Relaxed crystal structures

Zr2WO4(PO4)2 (Pbcn), relaxed in r2SCAN:
{"group": "Pbcn", "cell": {"a": 12.385, "b": 9.23, "c": 9.407}, "sites": [["Zr", "8d", 0.1307, 0.226, 0.0479], ["W", "4c", 0, 0.5384, 0.25], ["P", "8d", 0.1433, 0.1169, 0.3947], ["O", "8d", 0.0279, 0.1698, 0.4168], ["O", "8d", 0.0701, 0.3503, 0.8727], ["O", "8d", 0.0939, 0.4263, 0.1602], ["O", "8d", 0.1517, 0.0449, 0.9289], ["O", "8d", 0.1764, 0.1412, 0.239], ["O", "8d", 0.2192, 0.2008, 0.4935]]}

WP2O7 (I-42d), relaxed in r2SCAN:
{"group": "I-42d", "cell": {"a": 11.427, "c": 3.895}, "sites": [["W", "4a", 0, 0, 0], ["P", "8d", 0.1598, 0.25, 0.125], ["O", "4b", 0, 0, 0.5], ["O", "8d", 0.6868, 0.25, 0.125], ["O", "16e", 0.0932, 0.1556, 0.9517]]}

WP6O9 (P63/mmc), relaxed in r2SCAN:
{"group": "P6_3/mmc", "cell": {"a": 6.328, "c": 12.013}, "sites": [["W", "2a", 0, 0, 0], ["P", "12k", 0.1734, 0.3468, 0.1185], ["O", "12k", 0.4655, 0.931, 0.1109], ["O", "6h", 0.1458, 0.2916, 0.25]]}

WP4O12 (I-4), relaxed in r2SCAN:
{"group": "I-4", "cell": {"a": 7.233, "c": 7.559}, "sites": [["W", "2a", 0, 0, 0], ["P", "8g", 0.1887, 0.1556, 0.6043], ["O", "8g", 0.0884, 0.1539, 0.777], ["O", "8g", 0.3653, 0.2585, 0.5935], ["O", "8g", 0.0516, 0.2315, 0.4565]]}

WP8O14 (R-3m), relaxed in r2SCAN:
{"group": "R-3m", "cell": {"a": 6.212, "c": 27.374}, "sites": [["W", "3a", 0, 0, 0], ["P", "18h", 0.1711, 0.3422, 0.0535], ["P", "6c", 0, 0, 0.1348], ["O", "18h", 0.4672, 0.9344, 0.0531], ["O", "18h", 0.1359, 0.2718, 0.1118], ["O", "6c", 0, 0, 0.1877]]}

WP8O12 (R-3m), relaxed in r2SCAN:
{"group": "R-3m", "cell": {"a": 6.213, "c": 26.928}, "sites": [["W", "3a", 0, 0, 0], ["P", "18h", 0.1706, 0.3412, 0.0546], ["P", "6c", 0, 0, 0.1409], ["O", "18h", 0.4677, 0.9354, 0.0539], ["O", "18h", 0.1372, 0.2744, 0.1139]]}

ZrW3O8 (P63mc), relaxed in r2SCAN:
{"group": "P6_3mc", "cell": {"a": 5.738, "c": 10.319}, "sites": [["Zr", "2b", "1/3", "2/3", 0.494], ["W", "6c", 0.1484, 0.8516, 0.2412], ["O", "2a", 0, 0, 0.3794], ["O", "2b", "1/3", "2/3", 0.1463], ["O", "6c", 0.486, 0.514, 0.3538], ["O", "6c", 0.1685, 0.8315, 0.6241]]}

WP12O24 (C2/m), relaxed in r2SCAN:
{"group": "C2/m", "cell": {"a": 7.599, "b": 13.183, "c": 10.359, "beta": 115.2}, "sites": [["W", "2a", 0, 0, 0], ["P", "4i", 0.3207, 0, 0.1916], ["P", "8j", 0.9243, 0.118, 0.1399], ["P", "4i", 0.1529, 0, 0.3929], ["P", "8j", 0.6157, 0.1777, 0.2264], ["O", "4i", 0.3315, 0, 0.3516], ["O", "8j", 0.0294, 0.0962, 0.3107], ["O", "4i", 0.2123, 0, 0.5449], ["O", "8j", 0.4649, 0.0937, 0.2156], ["O", "8j", 0.7009, 0.1301, 0.1218], ["O", "8j", -0.0298, 0.237, 0.1307], ["O", "8j", 0.7569, 0.2137, 0.3626]]}

WP12O24 (P-1), relaxed in r2SCAN:
{"group": "P-1", "cell": {"a": 7.541, "b": 7.549, "c": 10.097, "alpha": 70.83, "beta": 81.3, "gamma": 60.28}, "sites": [["W", "1a", 0, 0, 0], ["P", "2i", 0.0031, 0.1373, 0.1816], ["P", "2i", 0.0111, 0.2218, 0.6115], ["P", "2i", 0.2309, 0.6676, 0.1479], ["P", "2i", 0.2467, 0.0807, 0.8618], ["P", "2i", 0.3508, 0.213, 0.2365], ["P", "2i", 0.3514, 0.4352, 0.7781], ["O", "2i", 0.0128, 0.3092, 0.4616], ["O", "2i", 0.0336, 0.9877, 0.6605], ["O", "2i", 0.1504, 0.6214, 0.8178], ["O", "2i", 0.1921, 0.6431, 0.3147], ["O", "2i", 0.1925, 0.1911, 0.6947], ["O", "2i", 0.217, 0.1176, 0.2142], ["O", "2i", 0.2255, 0.4565, 0.143], ["O", "2i", 0.3229, 0.2385, 0.8816], ["O", "2i", 0.3964, 0.4374, 0.6341], ["O", "2i", 0.4179, 0.174, 0.3743], ["O", "2i", 0.4652, 0.8745, 0.8659], ["O", "2i", 0.4787, 0.5704, 0.1414]]}
